Relaxed structures from a DFT study of AlMeCl2 adsorbed on hydroxylated α-Al2O3(0001), with 15.3 bridging OH per nm²

They can include metastable forms and reference structures, such as a clean host or a free molecule. Learned potentials proposed many of the starting structures, and made any amorphous part.

The free adsorbate (AlCCl2H3), relaxed in r2SCAN+rVV10:
7
AlCCl2H3
Al 0.452 0.608 -0.581
C -0.44 -0.623 0.597
H -1.353 -0.999 0.127
H -0.743 -0.132 1.524
H 0.185 -1.481 0.842
Cl 2.156 0.073 -1.66
Cl -0.256 2.554 -0.849

A slab (Al50CCl2H24O84), relaxed in r2SCAN+rVV10 with the first 35 atoms held:
161
Lattice="12.5758 0 0 -6.2879 10.891 0 0 0 28" pbc="T T F"
Al 0.001 0 5
Al 8.085 1.556 5
Al 3.594 3.112 5
Al -0.897 4.668 5
Al 7.187 6.224 5
Al 2.696 7.78 5
Al -1.796 9.335 5
O 11.002 0.59 5.137
O 1.299 1.069 5.137
O 3.871 1.453 5.137
O 6.511 2.146 5.137
O 9.383 2.625 5.137
O -0.621 3.009 5.137
O 2.019 3.702 5.137
O 4.892 4.181 5.137
O 7.464 4.565 5.137
O -2.472 5.258 5.137
O 0.401 5.737 5.137
O 2.972 6.121 5.137
O 5.612 6.814 5.137
O -4.091 7.293 5.137
O -1.519 7.677 5.137
O 1.121 8.369 5.137
O 3.994 8.848 5.137
O 6.565 9.233 5.137
O -3.37 9.925 5.137
O -0.498 10.404 5.137
O 2.074 10.789 5.137
Al 5.391 1.038 6.002
Al 0.899 2.594 6.002
Al 8.984 4.149 6.002
Al 4.492 5.705 6.002
Al 0.001 7.261 6.002
Al -4.49 8.817 6.002
Al 3.594 10.373 6.002
Al 2.698 0.519 6.28
Al 10.78 2.076 6.28
Al 6.287 3.632 6.279
Al 1.797 5.188 6.283
Al -2.693 6.743 6.28
Al 5.39 8.297 6.283
Al 0.899 9.852 6.281
O 4.277 0.062 7.278
O 6.789 0.557 7.274
O 9.603 0.933 7.286
O -0.217 1.618 7.287
O 2.293 2.11 7.28
O 5.105 2.487 7.274
O 7.864 3.179 7.272
O 10.383 3.669 7.277
O 0.609 4.04 7.282
O 3.378 4.733 7.276
O 5.89 5.228 7.275
O 8.697 5.602 7.277
O -1.113 6.288 7.278
O 1.4 6.78 7.28
O 4.208 7.159 7.278
O 6.971 7.848 7.28
O -3.091 8.337 7.277
O -0.281 8.71 7.278
O 2.481 9.401 7.281
O 4.992 9.902 7.29
O -4.771 10.271 7.282
Al 0.01 0 8.148
Al 8.077 1.556 8.142
Al 3.595 3.11 8.148
Al -0.901 4.67 8.153
Al 7.183 6.225 8.151
Al 2.697 7.779 8.156
Al -1.79 9.33 8.152
Al 5.384 1.032 8.611
Al 0.9 2.595 8.614
Al 8.973 4.164 8.601
Al 4.489 5.704 8.612
Al 0.003 7.256 8.615
Al -4.485 8.813 8.612
Al 3.592 10.375 8.619
O 9.17 2.524 9.434
O 2.21 3.594 9.449
O 8.361 0.12 9.463
O 11.196 0.503 9.517
O 1.099 0.967 9.498
O 3.868 1.672 9.455
O 6.688 2.029 9.46
O -0.625 3.201 9.483
O 4.709 4.072 9.458
O 7.459 4.789 9.459
O -2.281 5.143 9.454
O 0.217 5.616 9.465
O 2.974 6.346 9.463
O 5.797 6.702 9.463
O 8.302 7.185 9.465
O -1.517 7.893 9.462
O 1.309 8.254 9.468
O 3.811 8.747 9.468
O 6.561 9.457 9.455
O -3.178 9.81 9.46
O -0.678 10.293 9.464
Al 10.705 2.101 10.338
Al 2.721 0.513 10.399
Al 6.285 3.626 10.388
Al 1.808 5.18 10.395
Al -2.687 6.731 10.388
Al 5.389 8.289 10.39
Al 0.902 9.846 10.395
Al 8.046 1.566 10.713
Al 3.578 3.13 10.715
Al -0.899 4.683 10.734
Al 7.166 6.238 10.722
Al 2.674 7.794 10.732
Al -1.81 9.346 10.723
Al -6.279 10.874 10.714
O -2.032 3.535 11.537
O -4.737 10.41 11.545
O 6.94 0.439 11.611
O 9.612 1.131 11.562
O 2.43 2.002 11.552
O 5.114 2.649 11.557
O 7.661 3.095 11.608
H 8.394 3.732 11.619
O 0.641 4.192 11.55
O 3.177 4.646 11.617
O 6.035 5.111 11.6
O 8.708 5.756 11.566
O -1.322 6.197 11.626
O 1.543 6.662 11.599
O 4.22 7.33 11.568
O 6.765 7.763 11.618
O -2.94 8.214 11.607
H 7.524 8.369 11.639
O -0.272 8.872 11.569
O 2.275 9.319 11.627
O 5.149 9.791 11.598
O -2.215 10.864 11.624
H 4.814 0.599 11.675
H 0.45 2.152 11.67
H 3.931 5.258 11.655
H -0.566 6.807 11.665
H 3.027 9.933 11.661
O -0.277 1.505 11.861
H 6.389 4.838 12.45
H -2.558 7.936 12.443
H 7.314 0.176 12.456
H 9.651 1.467 12.467
H 2.603 1.865 12.488
H 5.267 2.865 12.477
H 10.549 3.402 12.491
H 0.845 4.27 12.485
H 8.87 6.005 12.475
H 1.866 6.378 12.457
H 4.396 7.539 12.485
H -0.105 9.116 12.479
H 5.487 9.506 12.452
H -4.481 10.505 12.462
Al -0.356 1.326 13.702
H 6.758 9.727 14.075
Cl 10.39 2.296 14.402
Cl 1.282 2.551 14.419
H 5.03 9.917 14.411
C 6.002 10.418 14.462
H 6.222 10.538 15.528

The free adsorbate (AlCCl2H3), relaxed in r2SCAN+rVV10:
7
AlCCl2H3
Al -0.617 -0.708 -0.175
C 0.627 0.722 0.154
H 0.772 0.851 1.23
H 0.264 1.673 -0.238
H 1.606 0.512 -0.279
Cl 0.02 -2.684 -0.39
Cl -2.673 -0.366 -0.302
